Relaxed point defects in PdS (P42/m)

Each is one defect in a periodic cell, named by the atoms that it adds and removes. Nearby atoms may have rearranged, and its site needn't be the most stable one. Unless it was free, the lattice is the bulk crystal's, which may come from another functional.

Rh in place of one Pd atom (Pd31RhS32, charge +1, atomic moments summing to 1.9 μB), relaxed in r2SCAN:
64
Lattice="6.4741 6.4741 -6.6358 6.4741 -6.4741 -6.6358 -6.4741 6.4741 -6.6358" pbc="T T T"
Rh 6.47 6.476 -18.243
Pd 8.161 3.438 -16.599
S 1.994 5.229 -15.077
S 4.478 7.736 -15.084
S 7.719 1.992 -14.798
S 5.221 4.477 -14.807
Pd 3.026 1.693 -13.27
Pd 9.498 1.695 -13.275
Pd 0.008 3.241 -13.274
Pd 6.48 3.244 -13.282
Pd 3.45 4.821 -13.28
Pd 3.028 8.155 -13.276
S 7.714 1.996 -11.751
S -1.255 4.482 -11.762
S 5.224 4.483 -11.763
S 1.248 8.466 -11.76
S 1.24 1.991 -11.744
S -1.245 10.957 -11.745
Pd 6.47 0.001 -11.609
Pd -0.004 6.474 -11.62
Pd 6.469 6.475 -11.62
S 1.983 -1.254 -11.49
S 8.467 -1.25 -11.476
S 4.474 1.249 -11.476
S 10.956 1.254 -11.49
S 1.996 5.228 -11.481
S 4.479 7.727 -11.474
Pd 8.148 -3.031 -9.959
Pd 3.232 -0.013 -9.962
Pd 9.712 0.011 -9.962
Pd -1.687 3.036 -9.964
Pd 4.799 3.03 -9.961
Pd 1.687 3.447 -9.957
Pd 8.133 3.448 -9.953
Pd 3.239 6.475 -9.953
Pd -1.688 9.5 -9.957
S 1.991 -1.26 -8.45
Pd -0.002 0.001 -8.36
S 4.475 1.246 -8.441
S -4.478 5.22 -8.425
S 1.995 5.226 -8.434
S -1.998 7.722 -8.434
S 4.476 7.729 -8.426
Pd 6.471 0.001 -8.293
Pd -0.001 6.473 -8.3
Pd 6.473 6.474 -8.258
S 5.227 -1.993 -8.157
S 1.25 1.998 -8.17
S 7.719 1.992 -8.158
S -1.248 4.481 -8.162
S 5.22 4.477 -8.151
S 7.725 -4.479 -8.15
Pd 3.441 -1.677 -6.64
Pd 3.021 1.659 -6.644
Pd -0.012 3.23 -6.645
Pd 6.459 3.23 -6.64
Pd -3.025 4.788 -6.637
Pd 3.445 4.784 -6.633
S 1.243 1.992 -5.127
S -1.245 4.479 -5.114
S 1.986 -1.251 -4.839
S 4.472 1.245 -4.843
Pd 3.231 -0.002 -3.317
Pd -1.663 3.027 -3.316

Rh in place of one Pd atom (Pd31RhS32, charge +3), loosely relaxed in r2SCAN:
64
Lattice="6.4741 6.4741 -6.6358 6.4741 -6.4741 -6.6358 -6.4741 6.4741 -6.6358" pbc="T T T"
Pd 8.128 3.437 -16.59
S 2.015 5.233 -15.063
S 4.48 7.723 -15.067
S 7.704 1.991 -14.795
S 5.233 4.483 -14.79
Pd 9.49 1.707 -13.273
Pd 3.023 1.757 -13.271
Pd 6.471 3.24 -13.271
Pd 3.46 4.817 -13.271
Pd 3.024 8.135 -13.271
S 1.248 2.027 -11.774
S -1.221 4.399 -11.796
S 5.232 4.483 -11.752
S 1.231 8.452 -11.759
S -1.247 10.969 -11.759
Pd 0.007 0.036 -11.657
S 7.704 1.992 -11.748
Pd 0.021 6.426 -11.685
Pd 6.461 -0.002 -11.631
S 8.457 -1.254 -11.47
S 1.988 -1.248 -11.474
S 4.474 1.265 -11.47
S 10.973 1.316 -11.51
S 2.01 5.232 -11.482
S 4.477 7.722 -11.473
Pd 3.24 -0.002 -9.953
Pd 9.711 0.004 -9.964
Pd 8.129 3.437 -9.953
Pd 1.645 3.456 -9.973
Pd -3.233 6.473 -9.954
Pd -1.666 9.508 -9.958
Pd 8.12 -3.016 -9.931
Pd -1.67 3.032 -9.937
Pd 4.809 3.033 -9.948
Pd 3.235 6.476 -9.944
S 1.999 -1.257 -8.436
S 4.491 1.232 -8.417
S -4.483 5.226 -8.433
S 1.983 5.219 -8.438
S -2 7.74 -8.437
S 4.497 7.783 -8.403
Pd 0.003 0.002 -8.278
Pd -0.013 6.471 -8.298
Pd 6.498 -0.049 -8.243
S 1.242 2.003 -8.151
S 7.72 -4.445 -8.129
S 5.258 -2.077 -8.108
S 7.707 1.977 -8.147
S -1.258 4.484 -8.144
S 5.23 4.494 -8.149
Rh 5.934 -3.921 -6.63
Pd 3.463 -1.72 -6.635
Pd 3.027 1.669 -6.635
Pd -0.006 3.245 -6.634
Pd 6.471 3.238 -6.636
Pd -3.039 4.819 -6.634
Pd 3.443 4.808 -6.636
S 1.24 2.002 -5.116
S -1.261 4.484 -5.123
Pd 0.001 0.001 -4.965
S 4.491 1.232 -4.852
S 2 -1.258 -4.834
Pd -1.669 3.03 -3.331
Pd 0.008 0.036 -1.601

Rh in place of one Pd atom (Pd31RhS32, atomic moments summing to 1 μB), loosely relaxed in r2SCAN:
64
Lattice="6.4741 6.4741 -6.6358 6.4741 -6.4741 -6.6358 -6.4741 6.4741 -6.6358" pbc="T T T"
Rh 6.471 6.475 -18.239
Pd 8.151 3.44 -16.604
S 1.991 5.225 -15.078
S 4.477 7.729 -15.094
S 7.721 1.992 -14.798
S 5.224 4.48 -14.811
Pd 3.032 1.677 -13.266
Pd 9.497 1.672 -13.275
Pd 6.472 3.241 -13.285
Pd 3.447 4.819 -13.284
Pd 3.033 8.143 -13.279
S 1.242 1.989 -11.75
S 7.714 1.998 -11.759
S -1.258 4.486 -11.763
S 5.224 4.485 -11.765
S 1.25 8.463 -11.763
S -1.248 10.96 -11.75
Pd 6.471 0 -11.618
Pd -0.003 6.474 -11.623
Pd 6.469 6.475 -11.598
S 8.461 -1.256 -11.474
S 1.987 -1.249 -11.484
S 4.481 1.255 -11.475
S 10.953 1.25 -11.485
S 1.996 5.23 -11.481
S 4.478 7.725 -11.473
Pd 8.139 -3.037 -9.956
Pd 3.241 -0.003 -9.965
Pd 9.704 0.003 -9.966
Pd -1.679 3.034 -9.969
Pd 4.806 3.036 -9.958
Pd 8.136 3.445 -9.954
Pd 1.675 3.451 -9.962
Pd 3.242 6.472 -9.952
Pd -1.679 9.498 -9.961
S 1.994 -1.255 -8.459
S 4.479 1.251 -8.441
S -4.481 5.222 -8.425
S 1.993 5.226 -8.435
S -1.997 7.722 -8.435
S 4.478 7.727 -8.426
Pd 0 0.001 -8.342
Pd 6.472 0 -8.304
Pd -0.002 6.473 -8.3
S 5.225 -1.991 -8.155
S 1.25 1.995 -8.174
S 7.72 1.991 -8.156
S -1.25 4.48 -8.162
Pd 6.472 6.474 -8.238
S 7.727 -4.48 -8.138
S 5.219 4.479 -8.14
Pd 6.472 -3.234 -6.633
Pd 3.436 -1.665 -6.642
Pd 3.025 1.659 -6.645
Pd -0.002 3.231 -6.649
Pd 6.47 3.233 -6.634
Pd -3.026 4.808 -6.636
Pd 3.44 4.804 -6.629
S 1.243 1.989 -5.128
S -1.246 4.476 -5.123
S 1.987 -1.25 -4.838
S 4.472 1.243 -4.843
Pd 3.227 0.001 -3.316
Pd -1.667 3.03 -3.318

Rh in place of one Pd atom (Pd31RhS32, charge +2, atomic moments summing to 1 μB), loosely relaxed in r2SCAN:
64
Lattice="6.4741 6.4741 -6.6358 6.4741 -6.4741 -6.6358 -6.4741 6.4741 -6.6358" pbc="T T T"
Rh 6.469 6.475 -18.237
Pd 8.163 3.444 -16.6
S 1.997 5.234 -15.074
S 4.48 7.738 -15.073
Pd 6.473 6.473 -14.985
S 7.72 1.992 -14.81
S 5.223 4.472 -14.811
Pd 3.022 1.705 -13.27
Pd 9.489 1.702 -13.277
Pd 0.012 3.238 -13.271
Pd 6.483 3.236 -13.283
Pd 3.456 4.815 -13.284
Pd 3.024 8.178 -13.275
S -1.253 4.48 -11.754
S 5.225 4.479 -11.762
S 1.247 8.467 -11.754
S 1.242 1.99 -11.736
S 7.713 1.994 -11.743
S -1.247 10.959 -11.738
Pd 6.471 0 -11.616
Pd -0.003 6.473 -11.621
Pd 6.47 6.475 -11.606
S 1.983 -1.258 -11.498
S 8.472 -1.247 -11.482
S 4.471 1.246 -11.481
S 10.956 1.258 -11.499
S 1.998 5.229 -11.49
S 4.479 7.729 -11.481
Pd 8.156 -3.022 -9.962
Pd 3.225 -0.017 -9.963
Pd 9.719 0.017 -9.963
Pd -1.691 3.028 -9.962
Pd 4.792 3.022 -9.962
Pd 1.69 3.455 -9.958
Pd 8.139 3.451 -9.953
Pd 3.241 6.474 -9.955
Pd -1.692 9.492 -9.959
S 1.992 -1.265 -8.439
S 4.471 1.242 -8.437
S -4.481 5.218 -8.422
S 1.997 5.228 -8.43
S -2.002 7.722 -8.431
S 4.476 7.73 -8.422
Pd 6.471 0 -8.291
Pd -0.002 6.475 -8.299
S 7.727 -4.475 -8.159
S 5.232 -1.996 -8.161
S 1.248 2.001 -8.174
S 7.715 1.993 -8.162
S -1.249 4.483 -8.174
S 5.22 4.475 -8.16
Pd 6.472 6.474 -8.235
Pd 3.448 -1.699 -6.639
Pd 3.015 1.668 -6.646
Pd -0.015 3.237 -6.647
Pd 6.458 3.233 -6.636
Pd -3.019 4.781 -6.64
Pd 3.452 4.778 -6.635
S 1.241 1.996 -5.124
S -1.247 4.48 -5.107
S 4.469 1.243 -4.853
S 1.987 -1.255 -4.846
Pd 3.227 -0.002 -3.319
Pd -1.668 3.022 -3.317

Rh in place of one Pd atom (Pd31RhS32, charge -1), loosely relaxed in r2SCAN:
64
Lattice="6.4741 6.4741 -6.6358 6.4741 -6.4741 -6.6358 -6.4741 6.4741 -6.6358" pbc="T T T"
Pd 8.147 3.464 -16.594
Pd 3.241 6.482 -16.589
S 2.002 5.222 -15.071
S 4.481 7.734 -15.066
S 7.727 2.005 -14.796
S 5.232 4.484 -14.789
Rh 3.069 1.715 -13.273
Pd 9.502 1.682 -13.274
Pd 0.015 3.239 -13.272
Pd 6.485 3.246 -13.273
Pd 3.45 4.774 -13.271
Pd 3.028 8.161 -13.272
S 1.286 2.003 -11.773
S 7.726 2.005 -11.751
S -1.243 4.486 -11.755
S 5.231 4.484 -11.755
S 1.248 8.481 -11.754
S -1.248 10.975 -11.758
Pd 0.002 0.028 -11.644
Pd 6.475 0.02 -11.601
Pd 0.004 6.479 -11.608
S 1.994 -1.226 -11.48
S 8.47 -1.241 -11.474
S 4.47 1.271 -11.503
S 10.954 1.267 -11.476
S 1.999 5.223 -11.474
S 4.481 7.734 -11.478
Pd 8.142 -3.028 -9.956
Pd 3.243 0.024 -9.962
Pd -1.667 3.041 -9.952
Pd 4.808 3.031 -9.958
Pd 1.667 3.447 -9.953
Pd 8.148 3.463 -9.952
Pd 3.241 6.481 -9.957
Pd -1.663 9.508 -9.953
Pd -3.231 6.497 -9.947
S 2.001 -1.233 -8.437
S 4.49 1.256 -8.437
S -4.478 5.247 -8.431
S 1.995 5.235 -8.437
S -2.004 7.748 -8.407
S 4.481 7.741 -8.435
Pd 0.002 0.009 -8.296
Pd 6.482 0.004 -8.29
Pd -0.001 6.494 -8.297
S 5.234 -1.988 -8.154
S 1.252 2 -8.151
S 7.725 2.006 -8.155
S -1.247 4.498 -8.156
S 5.228 4.5 -8.155
S 7.763 -4.472 -8.135
Pd 3.451 -1.657 -6.636
Pd 3.034 1.668 -6.637
Pd 0.001 3.25 -6.636
Pd 6.47 3.248 -6.637
Pd -3.028 4.836 -6.636
Pd 3.449 4.818 -6.639
S 1.25 2 -5.121
S -1.25 4.5 -5.117
Pd 0.001 0.008 -4.994
S 1.999 -1.233 -4.836
S 4.487 1.257 -4.835
Pd -1.667 3.042 -3.321
Pd 0.005 0.028 -1.646

One Pd vacancy (Pd31S32), relaxed in r2SCAN:
63
Lattice="6.4741 6.4741 -6.6358 6.4741 -6.4741 -6.6358 -6.4741 -6.4741 -6.6358" pbc="T T T"
Pd 6.48 -6.441 -18.258
Pd 4.797 -3.421 -16.609
S 1.996 -7.735 -15.068
S 4.485 -5.219 -15.082
S 7.719 -4.486 -14.793
S 5.229 -1.988 -14.793
Pd 3.444 -8.145 -13.274
Pd 3.036 -4.809 -13.274
Pd 6.474 -3.237 -13.274
Pd 3.451 -1.655 -13.274
Pd 9.913 -1.665 -13.274
S 1.232 -10.931 -11.774
S -1.232 -8.491 -11.774
S 1.248 -4.491 -11.76
S 7.718 -4.487 -11.754
S -1.248 -1.983 -11.76
S 5.23 -1.988 -11.754
Pd -0.006 -6.507 -11.622
Pd 6.472 0.007 -11.603
S 1.997 -7.735 -11.48
S 4.485 -5.219 -11.465
S 8.463 -1.255 -11.465
S 1.994 -1.242 -11.483
S 4.472 1.259 -11.476
S 10.951 1.261 -11.48
Pd 1.677 -9.527 -9.973
Pd 3.237 -6.474 -9.956
Pd -1.672 -3.446 -9.965
Pd 1.672 -3.028 -9.965
Pd 3.237 0 -9.957
Pd 9.711 0 -9.956
Pd 4.799 -3.421 -9.939
Pd 8.149 -3.053 -9.939
Pd 4.802 3.029 -9.948
S -4.48 -7.715 -8.43
S 1.989 -7.729 -8.446
S -2.003 -5.216 -8.436
S 4.478 -5.213 -8.432
S 2.003 -1.259 -8.436
S 4.48 1.241 -8.43
Pd -0.003 -6.467 -8.309
Pd 6.48 -6.441 -8.29
Pd 0.003 -0.007 -8.309
Pd 6.468 -0.033 -8.29
S 1.25 -4.476 -8.162
S -1.25 -1.999 -8.162
S 7.722 1.983 -8.153
S 5.226 4.491 -8.153
S 7.705 -4.458 -8.138
S 5.243 -2.016 -8.138
Pd -3.474 -4.781 -6.639
Pd 3.031 -4.803 -6.638
Pd 0 -3.237 -6.638
Pd 3.474 -1.694 -6.639
Pd 3.023 1.655 -6.638
Pd 6.474 3.237 -6.638
S 1.25 -4.476 -5.115
S -1.25 -1.998 -5.115
Pd 0.002 -0.007 -4.967
S 2.002 -1.259 -4.841
S 4.481 1.242 -4.847
Pd 1.672 -3.029 -3.312
Pd 3.237 0 -3.321

One interstitial H atom (HPd32S32, charge +1), loosely relaxed in r2SCAN:
65
Lattice="6.4741 6.4741 -6.6358 6.4741 -6.4741 -6.6358 -6.4741 6.4741 -6.6358" pbc="T T T"
Pd 6.44 6.465 -18.201
Pd 8.138 3.437 -16.575
S 1.96 5.233 -15.069
S 4.465 7.719 -15.059
Pd 6.464 6.48 -14.901
S 7.708 1.99 -14.773
S 5.233 4.489 -14.783
Pd 2.99 1.595 -13.251
Pd 9.487 1.668 -13.257
H 3.215 3.237 -13.252
Pd 6.471 3.241 -13.255
Pd 3.44 4.877 -13.254
Pd 3.019 8.118 -13.257
S 1.194 1.981 -11.725
S 7.707 1.989 -11.739
S -1.278 4.484 -11.738
S 5.232 4.492 -11.728
S 1.23 8.461 -11.74
S -1.272 10.947 -11.741
Pd 6.458 -0.005 -11.593
Pd -0.028 6.478 -11.592
Pd 6.463 6.482 -11.566
S 8.448 -1.259 -11.457
S 1.967 -1.247 -11.453
S 10.926 1.25 -11.456
S 4.462 7.72 -11.453
S 4.471 1.239 -11.441
S 1.959 5.234 -11.443
Pd 8.132 -3.039 -9.936
Pd 3.215 -0.001 -9.933
Pd 9.691 -0.002 -9.943
Pd -1.701 3.034 -9.936
Pd 4.783 3.034 -9.936
Pd 1.652 3.44 -9.936
Pd 8.132 3.439 -9.937
Pd 3.216 6.474 -9.933
Pd -1.685 9.504 -9.938
S 1.976 -1.251 -8.42
S 4.458 1.255 -8.417
S -4.505 5.227 -8.422
S 1.974 5.219 -8.418
S -2.004 7.714 -8.431
S 4.457 7.723 -8.419
Pd 6.449 0.004 -8.274
Pd -0.017 6.471 -8.276
Pd 6.444 6.466 -8.272
S 7.674 -4.492 -8.145
S 5.2 -1.991 -8.138
S 1.229 2 -8.135
S 7.708 1.988 -8.136
S -1.273 4.485 -8.136
S 5.205 4.473 -8.133
Pd 6.433 -3.243 -6.618
Pd 3.422 -1.662 -6.621
Pd 3.011 1.684 -6.621
Pd -0.03 3.238 -6.621
Pd 6.458 3.23 -6.62
Pd -3.06 4.829 -6.618
Pd 3.421 4.796 -6.62
S 1.226 2 -5.105
S -1.273 4.485 -5.104
S 1.977 -1.251 -4.822
S 4.455 1.255 -4.823
Pd 3.214 0.001 -3.307
Pd -1.693 3.032 -3.303

One interstitial Mg atom (MgPd32S32, charge +2), relaxed in r2SCAN:
65
Lattice="6.4741 6.4741 -6.6358 6.4741 -6.4741 -6.6358 -6.4741 6.4741 -6.6358" pbc="T T T"
Pd 6.425 6.424 -18.211
Pd 8.144 3.436 -16.582
S 2.006 5.243 -15.089
S 4.478 7.742 -15.086
S 7.723 1.981 -14.794
S 5.25 4.499 -14.808
Pd 2.973 1.433 -13.339
Pd 9.513 1.662 -13.282
Pd 6.5 3.24 -13.288
Pd 3.504 5.041 -13.335
Pd 3.045 8.149 -13.265
Pd 0.018 9.714 -13.263
S 7.742 1.977 -11.778
S -1.268 4.498 -11.779
S 1.247 8.481 -11.751
S -1.266 10.924 -11.759
S 1.127 1.939 -11.739
S 5.345 4.537 -11.738
Pd 6.527 -0.051 -11.641
Mg 3.239 3.234 -11.624
Pd -0.054 6.526 -11.641
S 1.981 -1.265 -11.454
S 8.502 -1.273 -11.477
S 4.54 1.129 -11.489
S 10.939 1.247 -11.48
S 1.935 5.346 -11.488
S 4.494 7.741 -11.453
Pd 8.186 -3.042 -9.952
Pd 9.707 0.013 -9.969
Pd -1.687 3.046 -9.965
Pd 8.159 3.43 -9.965
Pd -1.711 9.519 -9.952
Pd 3.244 -0.023 -9.938
Pd 5.037 2.97 -9.894
Pd 1.44 3.507 -9.898
Pd 3.235 6.498 -9.938
S -4.474 5.208 -8.451
S -2.002 7.706 -8.455
S 1.983 -1.246 -8.435
S 4.502 1.228 -8.415
S 1.977 5.248 -8.417
S 4.495 7.722 -8.433
Pd -0.003 0.015 -8.328
Pd 6.493 0.005 -8.254
Pd -0.014 6.472 -8.255
Pd 6.48 6.46 -8.33
S 7.701 -4.498 -8.175
S 5.23 -1.979 -8.16
S 1.227 2.005 -8.145
S 7.747 1.995 -8.142
S -1.267 4.481 -8.144
S 5.251 4.471 -8.143
Pd 6.449 -3.238 -6.654
Pd 3.437 -1.66 -6.648
Pd 3.037 1.706 -6.644
Pd -0.016 3.235 -6.629
Pd -3.041 4.804 -6.63
Pd 3.438 4.771 -6.643
S 1.265 2.026 -5.123
S -1.247 4.468 -5.116
Pd 0.05 0.051 -4.941
S 2.01 -1.247 -4.847
S 4.446 1.275 -4.841
Pd 3.243 -0.013 -3.334
Pd -1.669 3.039 -3.311

One interstitial Na atom (NaPd32S32, charge +1), relaxed in r2SCAN:
65
Lattice="6.4741 6.4741 -6.6358 6.4741 -6.4741 -6.6358 -6.4741 6.4741 -6.6358" pbc="T T T"
Pd 8.158 3.464 -16.589
Pd 3.274 6.468 -16.564
S 4.502 7.735 -15.062
S 2.014 5.235 -15.042
S 7.739 1.983 -14.832
S 5.253 4.488 -14.79
Na 5.359 0.166 -13.271
Pd 9.501 1.634 -13.273
Pd 3.036 1.764 -13.271
Pd 6.473 3.194 -13.271
Pd 3.474 4.814 -13.271
Pd 3.047 8.162 -13.271
Pd 0.02 9.745 -13.269
S 1.254 2.012 -11.77
S -1.25 4.49 -11.76
S 5.252 4.489 -11.752
S 1.266 8.488 -11.762
S -1.238 11.013 -11.796
Pd 0.019 0.019 -11.655
S 7.737 1.983 -11.711
Pd 0.009 6.492 -11.666
S 2.016 -1.226 -11.467
S 10.96 1.236 -11.486
S 2.011 5.234 -11.501
S 4.501 7.735 -11.479
S 8.495 -1.248 -11.408
S 4.444 1.355 -11.299
Pd 6.556 0.018 -11.175
Pd -1.669 3.009 -9.974
Pd 1.692 3.449 -9.98
Pd 8.158 3.461 -9.952
Pd 3.274 6.467 -9.978
Pd -1.683 9.588 -10.029
Pd 8.164 -3.024 -9.927
Pd 3.219 0.027 -9.895
Pd 4.793 3.114 -9.879
Pd 0.084 6.493 -8.733
S -2.027 7.827 -8.608
S 2.022 5.226 -8.499
S 1.988 -1.259 -8.414
S 4.481 1.287 -8.382
S -4.457 5.248 -8.44
S 4.488 7.712 -8.422
Pd 0.012 0.011 -8.281
Pd 6.486 0.019 -8.25
S 1.245 2.016 -8.156
S -1.222 4.467 -8.232
S 7.73 -4.464 -8.136
S 5.225 -1.983 -8.146
S 7.742 2.014 -8.141
S 5.239 4.537 -8.11
Pd 6.473 -3.22 -6.636
Pd 3.446 -1.667 -6.634
Pd 3.018 1.706 -6.636
Pd 0.015 3.273 -6.636
Pd -3.031 4.748 -6.635
Pd 3.427 4.868 -6.636
S 1.244 2.018 -5.115
Pd 0.01 0.012 -4.995
S -1.225 4.467 -5.042
S 1.985 -1.26 -4.856
S 4.478 1.286 -4.888
Pd 3.218 0.027 -3.375
Pd -1.67 3.012 -3.298
Pd 0.02 0.018 -1.622

One interstitial Ag atom (AgPd32S32, charge +1), relaxed in r2SCAN:
65
Lattice="6.4741 6.4741 -6.6358 6.4741 -6.4741 -6.6358 -6.4741 6.4741 -6.6358" pbc="T T T"
Pd 8.175 3.457 -16.581
Pd 3.287 6.466 -16.552
S 2.019 5.231 -15.037
S 4.508 7.746 -15.049
S 7.761 1.973 -14.832
S 5.262 4.486 -14.77
Ag 5.279 0.498 -13.26
Pd 9.512 1.634 -13.259
Pd 2.929 1.83 -13.26
Pd 6.498 3.191 -13.258
Pd 3.478 4.811 -13.258
Pd 3.056 8.153 -13.257
Pd 0.045 9.74 -13.256
S -1.206 11.007 -11.777
S 1.197 2.036 -11.739
S 7.759 1.974 -11.683
S -1.26 4.514 -11.737
S 5.257 4.485 -11.745
S 1.28 8.483 -11.747
Pd 0.023 0.026 -11.628
Pd 0.016 6.496 -11.625
S 2.026 -1.22 -11.457
S 10.965 1.245 -11.464
S 2.016 5.229 -11.481
S 4.507 7.746 -11.465
S 8.543 -1.271 -11.413
S 4.378 1.361 -11.265
Pd 6.589 -0.016 -11.176
Pd -1.665 3.032 -9.953
Pd 1.699 3.443 -9.954
Pd 3.287 6.464 -9.966
Pd -1.67 9.594 -10.01
Pd 8.171 -3.028 -9.928
Pd 3.201 0.017 -9.869
Pd 4.804 3.118 -9.867
Pd 8.175 3.457 -9.934
Pd 0.121 6.453 -8.702
S -2.098 7.837 -8.615
S 2.072 5.2 -8.47
S 1.98 -1.271 -8.394
S 4.488 1.29 -8.37
S -4.446 5.254 -8.423
S 4.492 7.72 -8.418
Pd 0.014 0.01 -8.264
Pd 6.495 0.023 -8.256
S -1.184 4.491 -8.206
S 7.671 -4.439 -8.144
S 5.217 -1.958 -8.143
S 1.253 2.01 -8.14
S 7.758 2.011 -8.13
S 5.272 4.531 -8.103
Pd 6.435 -3.198 -6.623
Pd 3.441 -1.658 -6.623
Pd 3.024 1.699 -6.623
Pd 0.035 3.275 -6.622
Pd -2.983 4.799 -6.621
Pd 3.471 4.844 -6.624
S 1.25 2.01 -5.104
Pd 0.011 0.009 -4.983
S -1.187 4.492 -5.04
S 1.978 -1.272 -4.851
S 4.485 1.291 -4.872
Pd 3.198 0.019 -3.374
Pd -1.668 3.035 -3.292
Pd 0.021 0.025 -1.627

One interstitial Ag atom (AgPd32S32, charge +3, atomic moments summing to 1.7 μB), loosely relaxed in r2SCAN:
65
Lattice="6.4741 6.4741 -6.6358 6.4741 -6.4741 -6.6358 -6.4741 6.4741 -6.6358" pbc="T T T"
Pd 6.412 6.452 -18.128
Pd 3.214 6.478 -16.558
Pd 8.132 3.351 -16.526
S 1.938 5.287 -15.044
S 4.482 7.718 -15.042
S 5.179 4.511 -14.806
S 7.695 1.949 -14.734
Pd 3.633 2.593 -14.069
Pd 6.364 3.214 -13.268
Pd 9.495 1.65 -13.247
Pd 0.011 3.276 -13.219
Pd 3.397 5.033 -13.212
Pd 3.031 8.112 -13.236
Pd 0.016 9.711 -13.243
Ag 2.556 0.662 -12.725
S 7.683 1.962 -11.76
S -1.304 4.474 -11.741
S 5.181 4.515 -11.721
S 1.236 8.418 -11.735
S -1.251 10.949 -11.745
Pd 6.476 -0.038 -11.585
Pd -0.015 6.449 -11.647
Pd 6.458 6.466 -11.587
S 8.478 -1.263 -11.454
S 0.97 2.079 -11.521
S 1.972 -1.392 -11.418
S 10.903 1.226 -11.442
S 1.964 5.259 -11.386
S 4.48 7.723 -11.425
S 4.566 1.244 -11.338
Pd 8.112 3.39 -9.959
Pd -1.632 9.446 -10.025
Pd 8.144 -3.01 -9.923
Pd 3.243 -0.049 -9.909
Pd -1.687 3.004 -9.935
Pd 4.824 3.065 -9.901
Pd 1.66 3.463 -9.857
Pd 3.263 6.482 -9.89
S -1.88 7.535 -8.706
S -4.447 5.151 -8.453
S 1.973 -1.3 -8.415
S 4.45 1.273 -8.408
S 2.048 5.222 -8.365
S 4.535 7.723 -8.375
Pd 0.009 -0.008 -8.287
Pd 6.437 0.021 -8.263
Pd 0.039 6.403 -8.246
S 7.791 -4.395 -8.11
S 5.221 -1.989 -8.127
S 1.237 1.982 -8.104
S 7.716 1.979 -8.123
S -1.217 4.416 -8.125
S 5.269 4.519 -8.111
Pd 3.413 -1.708 -6.637
Pd 3.016 1.682 -6.627
Pd 0.005 3.2 -6.583
Pd -3.016 4.639 -6.631
Pd 3.474 4.824 -6.598
S 1.257 1.977 -5.061
S -1.244 4.441 -5.071
S 1.918 -1.331 -4.882
S 4.468 1.204 -4.904
Pd 3.22 -0.122 -3.408
Pd -1.664 3.018 -3.273
Pd 0.099 0.01 -1.606

One interstitial Ag atom (AgPd32S32, charge +2, atomic moments summing to 0.9 μB), loosely relaxed in r2SCAN:
65
Lattice="6.4741 6.4741 -6.6358 6.4741 -6.4741 -6.6358 -6.4741 6.4741 -6.6358" pbc="T T T"
Pd 6.411 6.458 -18.127
Pd 3.218 6.477 -16.56
Pd 8.129 3.356 -16.524
S 1.944 5.284 -15.048
S 4.485 7.719 -15.04
Pd 6.483 6.464 -14.921
S 5.182 4.503 -14.81
S 7.69 1.952 -14.727
Pd 3.6 2.608 -14.095
Pd 6.359 3.214 -13.263
Pd 9.484 1.648 -13.236
Pd 0.001 3.275 -13.22
Pd 3.403 5.035 -13.215
Pd 3.032 8.11 -13.235
Pd 0.024 9.719 -13.248
Ag 2.525 0.655 -12.782
S -1.245 10.953 -11.751
S 7.675 1.964 -11.744
S -1.3 4.476 -11.734
S 5.179 4.505 -11.715
S 1.239 8.423 -11.735
Pd -0.009 6.448 -11.643
Pd 6.457 6.462 -11.582
S 8.487 -1.266 -11.464
Pd 6.489 -0.037 -11.519
S 0.989 2.075 -11.537
S 1.986 -1.372 -11.403
S 4.568 1.242 -11.365
S 10.906 1.233 -11.437
S 1.969 5.255 -11.392
S 4.48 7.722 -11.422
Pd 8.107 3.399 -9.957
Pd -1.619 9.449 -10.043
Pd 8.142 -3.007 -9.932
Pd 3.249 -0.048 -9.897
Pd -1.693 3.011 -9.927
Pd 4.827 3.043 -9.893
Pd 1.658 3.462 -9.863
Pd 3.254 6.481 -9.889
S -1.885 7.547 -8.704
S -4.443 5.161 -8.451
S 1.972 -1.299 -8.408
S 4.46 1.264 -8.41
S 2.042 5.22 -8.365
S 4.52 7.717 -8.369
Pd 6.445 0.016 -8.26
Pd 0.034 6.406 -8.236
S 7.767 -4.401 -8.126
S 5.22 -1.989 -8.124
S 1.239 1.98 -8.108
S 7.72 1.979 -8.125
S -1.217 4.419 -8.116
S 5.264 4.514 -8.119
Pd 3.411 -1.708 -6.632
Pd 3.025 1.678 -6.633
Pd 0.013 3.201 -6.579
Pd -3.012 4.644 -6.622
Pd 3.478 4.811 -6.601
S 1.264 1.97 -5.064
S -1.236 4.442 -5.061
S 1.919 -1.331 -4.877
S 4.477 1.205 -4.91
Pd 3.227 -0.116 -3.416
Pd -1.664 3.014 -3.267
Pd 0.078 0.002 -1.622
